Relaxed structures: Fm-3m CaF2(111) on P42/mmc PtS(101)

7 cells of CaF2(111) on 4 of PtS(101), with [1-21] along [010]; the film is strained by +4.8% and +4.6% in the plane and −4.3% along its normal. The learned potential PET-MAD placed the film on the substrate, for up to three pairs of terminations. DFT then relaxed up to 6 Å on each side of the interface, with the rest of the substrate held and the rest of the film rigid, and the same atoms of each slab alone.

The interface (42 Ca, 84 F, 64 Pt and 64 S atoms), relaxed in r2SCAN+rVV10:
254
Lattice="-6.9529 0 0 -3.4764 -14.0792 0 0 0 56" pbc="T T F"
S -6.953 -10.632 7.612
S -3.477 -10.632 7.612
S -6.953 -3.592 7.612
S -3.477 -3.592 7.612
Pt -8.692 -11.939 8.403
Pt -5.215 -11.939 8.403
Pt -6.95 -8.526 8.419
Pt -3.474 -8.526 8.419
Pt -5.215 -4.899 8.403
Pt -1.739 -4.899 8.403
Pt -6.95 -1.486 8.419
Pt -3.474 -1.486 8.419
S -6.952 -13.318 9.067
S -3.476 -13.318 9.067
S -6.952 -6.278 9.067
S -3.476 -6.278 9.067
S -6.951 -8.957 10.623
S -3.475 -8.957 10.623
S -6.951 -1.918 10.623
S -3.475 -1.918 10.623
Pt -6.953 -13.809 11.341
Pt -3.476 -13.809 11.341
Pt -8.689 -10.298 11.337
Pt -5.213 -10.298 11.337
Pt -6.953 -6.769 11.341
Pt -3.476 -6.769 11.341
Pt -5.213 -3.258 11.337
Pt -1.736 -3.258 11.337
S -6.951 -11.628 12.098
S -3.475 -11.628 12.098
S -6.951 -4.588 12.098
S -3.475 -4.588 12.098
S -6.953 -7.253 13.604
S -3.476 -7.253 13.604
S -6.953 -0.214 13.604
S -3.476 -0.214 13.604
Pt -6.953 -12.104 14.36
Pt -3.476 -12.104 14.36
Pt -8.691 -8.584 14.36
Pt -5.215 -8.584 14.36
Pt -6.953 -5.064 14.36
Pt -3.476 -5.064 14.36
Pt -5.215 -1.545 14.36
Pt -1.738 -1.545 14.36
S -6.953 -9.915 15.116
S -3.476 -9.915 15.116
S -6.953 -2.875 15.116
S -3.476 -2.875 15.116
S -6.953 -12.576 16.627
S -3.476 -12.576 16.627
S -6.953 -5.537 16.627
S -3.476 -5.537 16.627
Pt -8.691 -13.907 17.383
Pt -5.215 -13.907 17.383
Pt -6.953 -10.387 17.383
Pt -3.476 -10.387 17.383
Pt -5.215 -6.867 17.383
Pt -1.738 -6.867 17.383
Pt -6.953 -3.348 17.383
Pt -3.476 -3.348 17.383
S -6.953 -8.198 18.138
S -3.476 -8.198 18.138
S -6.953 -1.158 18.138
S -3.476 -1.158 18.138
S -6.953 -10.859 19.65
S -3.476 -10.859 19.65
S -6.953 -3.82 19.65
S -3.476 -3.82 19.65
Pt -8.691 -12.19 20.406
Pt -5.215 -12.19 20.406
Pt -6.953 -8.67 20.406
Pt -3.476 -8.67 20.406
Pt -5.215 -5.151 20.406
Pt -1.738 -5.151 20.406
Pt -6.953 -1.631 20.406
Pt -3.476 -1.631 20.406
S -6.953 -13.521 21.161
S -3.476 -13.521 21.161
S -6.953 -6.481 21.161
S -3.476 -6.481 21.161
S -6.953 -9.143 22.673
S -3.476 -9.143 22.673
S -6.953 -2.103 22.673
S -3.476 -2.103 22.673
Pt -6.953 -13.993 23.429
Pt -3.476 -13.993 23.429
Pt -8.691 -10.473 23.429
Pt -5.215 -10.473 23.429
Pt -6.953 -6.953 23.429
Pt -3.476 -6.953 23.429
Pt -5.215 -3.434 23.429
Pt -1.738 -3.434 23.429
S -6.953 -11.804 24.184
S -3.476 -11.804 24.184
S -6.953 -4.764 24.184
S -3.476 -4.764 24.184
S -6.94 -7.42 25.707
S -3.463 -7.429 25.697
S -6.954 -0.399 25.698
S -3.475 -0.388 25.706
Pt -3.471 -12.282 26.43
Pt -3.46 -5.235 26.449
Pt -6.94 -12.272 26.458
Pt -8.676 -8.75 26.495
Pt -5.201 -8.75 26.495
Pt -6.946 -5.225 26.458
Pt -5.216 -1.709 26.514
Pt -1.74 -1.713 26.509
S -3.459 -10.092 27.21
S -6.941 -10.099 27.254
S -6.952 -3.051 27.26
S -3.479 -3.055 27.258
S -6.923 -12.78 28.712
S -3.466 -12.807 28.663
S -3.431 -5.762 28.689
S -6.927 -5.732 28.711
Pt -5.195 -0.073 29.342
Pt -6.861 -10.561 29.444
Pt -3.506 -10.608 29.366
Pt -8.66 -7.122 29.359
Pt -5.179 -7.1 29.35
Pt -3.404 -3.578 29.427
Pt -6.934 -3.509 29.445
Pt -1.721 -0.075 29.364
S -6.907 -8.407 30.154
S -3.459 -8.45 30.213
S -6.928 -1.351 30.211
S -3.465 -1.402 30.188
F -3.622 -11.397 31.247
F -3.209 -4.363 31.403
F -6.665 -10.997 31.55
F -6.915 -4.011 31.471
Ca -5.23 -12.651 32.602
Ca -5.141 -4.863 32.579
Ca -8.905 -11.087 32.737
Ca -5.512 -8.708 32.672
Ca -1.731 -6.834 32.671
F -6.481 -6.676 32.681
Ca -1.809 -2.79 32.705
Ca -5.017 -0.743 32.831
F -2.509 -0.674 32.993
F -10.031 -13.14 33.065
F -7.883 -8.995 33.219
F -3.949 -6.881 33.18
F -7.489 -12.707 33.332
F -4.185 -2.86 33.318
F -4.26 -10.496 33.434
F -1.417 -4.829 33.504
F -6.895 -1.842 33.486
F -5.361 -4.866 34.802
F -5.247 -12.771 34.885
F -5.489 -8.666 34.883
F -8.805 -10.865 34.97
F -1.852 -6.956 34.951
F -1.913 -2.76 35.047
F -5.131 -0.728 35.06
Ca -0.629 -0.807 35.534
Ca -4.192 -6.816 35.628
Ca -7.669 -4.789 35.648
Ca -7.545 -12.85 35.67
Ca -4.138 -10.881 35.681
Ca -7.692 -8.84 35.653
Ca -4.149 -2.786 35.653
F -6.452 -10.806 36.333
F -3.081 -8.852 36.335
F -3.047 -4.853 36.327
F -6.442 -2.827 36.334
F -9.939 -12.851 36.355
F -6.498 -6.765 36.37
F -2.901 -0.706 36.374
F -7.63 -12.847 37.929
F -4.154 -10.836 37.929
F -7.63 -8.825 37.929
F -4.154 -6.814 37.929
F -7.63 -4.802 37.929
F -4.154 -2.791 37.929
F -0.677 -0.78 37.929
Ca -9.948 -12.848 38.634
Ca -6.471 -10.836 38.634
Ca -2.995 -8.825 38.634
Ca -6.471 -6.814 38.634
Ca -2.995 -4.802 38.634
Ca -6.471 -2.791 38.634
Ca -2.995 -0.78 38.634
F -5.312 -12.848 39.339
F -8.788 -10.836 39.339
F -5.312 -8.825 39.339
F -1.836 -6.814 39.339
F -5.312 -4.802 39.339
F -1.835 -2.791 39.339
F -5.312 -0.78 39.339
F -9.948 -12.847 40.929
F -6.471 -10.836 40.929
F -2.995 -8.825 40.929
F -6.471 -6.814 40.929
F -2.995 -4.802 40.929
F -6.471 -2.791 40.929
F -2.995 -0.78 40.929
Ca -5.313 -12.848 41.633
Ca -8.789 -10.836 41.633
Ca -5.313 -8.825 41.633
Ca -1.836 -6.814 41.633
Ca -5.313 -4.802 41.633
Ca -1.836 -2.791 41.633
Ca -5.313 -0.78 41.633
F -7.63 -12.848 42.338
F -4.153 -10.836 42.338
F -7.63 -8.825 42.338
F -4.153 -6.814 42.338
F -7.63 -4.802 42.338
F -4.153 -2.791 42.338
F -0.677 -0.78 42.338
F -5.31 -12.848 43.931
F -8.786 -10.837 43.931
F -5.31 -8.826 43.931
F -1.833 -6.814 43.931
F -5.309 -4.803 43.931
F -1.833 -2.792 43.931
F -5.309 -0.781 43.931
Ca -7.632 -12.848 44.638
Ca -4.156 -10.836 44.638
Ca -7.632 -8.825 44.638
Ca -4.156 -6.814 44.638
Ca -7.632 -4.803 44.638
Ca -4.156 -2.791 44.638
Ca -0.679 -0.78 44.638
F -9.942 -12.848 45.352
F -6.466 -10.836 45.352
F -2.99 -8.825 45.352
F -6.466 -6.814 45.352
F -2.99 -4.802 45.352
F -6.466 -2.791 45.352
F -2.989 -0.78 45.352
F -7.62 -12.847 46.91
F -4.144 -10.836 46.91
F -7.62 -8.824 46.91
F -4.144 -6.813 46.91
F -7.62 -4.802 46.91
F -4.144 -2.791 46.91
F -0.668 -0.779 46.91
Ca -9.94 -12.85 47.631
Ca -6.464 -10.838 47.631
Ca -2.987 -8.827 47.631
Ca -6.463 -6.816 47.631
Ca -2.987 -4.804 47.631
Ca -6.463 -2.793 47.631
Ca -2.987 -0.782 47.631
F -5.3 -12.845 48.354
F -8.776 -10.833 48.354
F -5.3 -8.822 48.354
F -1.823 -6.811 48.354
F -5.3 -4.799 48.354
F -1.823 -2.788 48.354
F -5.3 -0.777 48.354

The strained slab of Fm-3m CaF2(111) alone (42 Ca and 84 F atoms), relaxed in r2SCAN+rVV10:
126
Lattice="-6.9529 0 0 -3.4764 -14.0792 0 0 0 30.24" pbc="T T F"
F -9.938 -12.852 6.939
F -6.462 -10.835 6.936
F -2.986 -8.825 6.931
F -6.461 -6.812 6.935
F -2.988 -4.803 6.936
F -6.461 -2.791 6.935
F -2.988 -0.778 6.933
Ca -5.304 -12.85 7.638
Ca -8.779 -10.836 7.638
Ca -5.302 -8.825 7.637
Ca -1.828 -6.815 7.637
Ca -5.304 -4.802 7.637
Ca -1.827 -2.791 7.639
Ca -5.302 -0.78 7.637
F -7.619 -12.847 8.353
F -4.143 -10.837 8.352
F -7.62 -8.825 8.352
F -4.142 -6.815 8.353
F -7.622 -4.801 8.352
F -4.141 -2.791 8.353
F -0.67 -0.781 8.352
F -5.301 -12.847 9.909
F -8.777 -10.836 9.909
F -5.302 -8.825 9.908
F -1.824 -6.814 9.909
F -5.302 -4.802 9.908
F -1.825 -2.791 9.911
F -5.303 -0.779 9.909
Ca -7.619 -12.846 10.627
Ca -4.142 -10.835 10.626
Ca -7.619 -8.824 10.626
Ca -4.143 -6.813 10.626
Ca -7.619 -4.801 10.626
Ca -4.143 -2.79 10.627
Ca -0.666 -0.778 10.626
F -9.936 -12.846 11.332
F -6.46 -10.835 11.332
F -2.984 -8.824 11.332
F -6.459 -6.813 11.332
F -2.984 -4.802 11.332
F -6.459 -2.791 11.332
F -2.985 -0.779 11.332
F -7.618 -12.846 12.922
F -4.142 -10.834 12.922
F -7.618 -8.823 12.922
F -4.141 -6.812 12.922
F -7.618 -4.8 12.922
F -4.141 -2.789 12.922
F -0.665 -0.778 12.922
Ca -9.936 -12.846 13.627
Ca -6.459 -10.834 13.627
Ca -2.983 -8.823 13.627
Ca -6.459 -6.812 13.627
Ca -2.983 -4.801 13.627
Ca -6.459 -2.789 13.627
Ca -2.983 -0.778 13.627
F -5.3 -12.846 14.332
F -8.776 -10.834 14.332
F -5.3 -8.823 14.332
F -1.823 -6.812 14.332
F -5.3 -4.801 14.332
F -1.823 -2.789 14.332
F -5.3 -0.778 14.332
F -9.936 -12.846 15.922
F -6.459 -10.834 15.922
F -2.983 -8.823 15.922
F -6.459 -6.812 15.922
F -2.983 -4.8 15.922
F -6.459 -2.789 15.922
F -2.983 -0.778 15.922
Ca -5.3 -12.846 16.626
Ca -8.777 -10.834 16.626
Ca -5.3 -8.823 16.626
Ca -1.824 -6.812 16.626
Ca -5.3 -4.801 16.626
Ca -1.824 -2.789 16.626
Ca -5.3 -0.778 16.626
F -7.617 -12.846 17.331
F -4.141 -10.834 17.331
F -7.617 -8.823 17.331
F -4.141 -6.812 17.331
F -7.617 -4.801 17.331
F -4.141 -2.789 17.331
F -0.664 -0.778 17.331
F -5.297 -12.847 18.924
F -8.774 -10.835 18.924
F -5.297 -8.824 18.924
F -1.821 -6.813 18.924
F -5.297 -4.801 18.924
F -1.821 -2.79 18.924
F -5.297 -0.779 18.924
Ca -7.62 -12.846 19.631
Ca -4.143 -10.835 19.631
Ca -7.62 -8.823 19.631
Ca -4.143 -6.812 19.631
Ca -7.62 -4.801 19.631
Ca -4.143 -2.789 19.631
Ca -0.667 -0.778 19.631
F -9.93 -12.846 20.344
F -6.454 -10.834 20.344
F -2.977 -8.823 20.344
F -6.454 -6.812 20.344
F -2.977 -4.801 20.344
F -6.454 -2.789 20.344
F -2.977 -0.778 20.344
F -7.608 -12.845 21.903
F -4.132 -10.834 21.903
F -7.608 -8.823 21.903
F -4.132 -6.811 21.903
F -7.608 -4.8 21.903
F -4.132 -2.789 21.903
F -0.655 -0.777 21.903
Ca -9.928 -12.848 22.624
Ca -6.451 -10.837 22.624
Ca -2.975 -8.825 22.624
Ca -6.451 -6.814 22.624
Ca -2.975 -4.803 22.624
Ca -6.451 -2.791 22.624
Ca -2.975 -0.78 22.624
F -5.287 -12.843 23.347
F -8.764 -10.832 23.347
F -5.287 -8.82 23.347
F -1.811 -6.809 23.347
F -5.287 -4.798 23.347
F -1.811 -2.786 23.347
F -5.287 -0.775 23.347
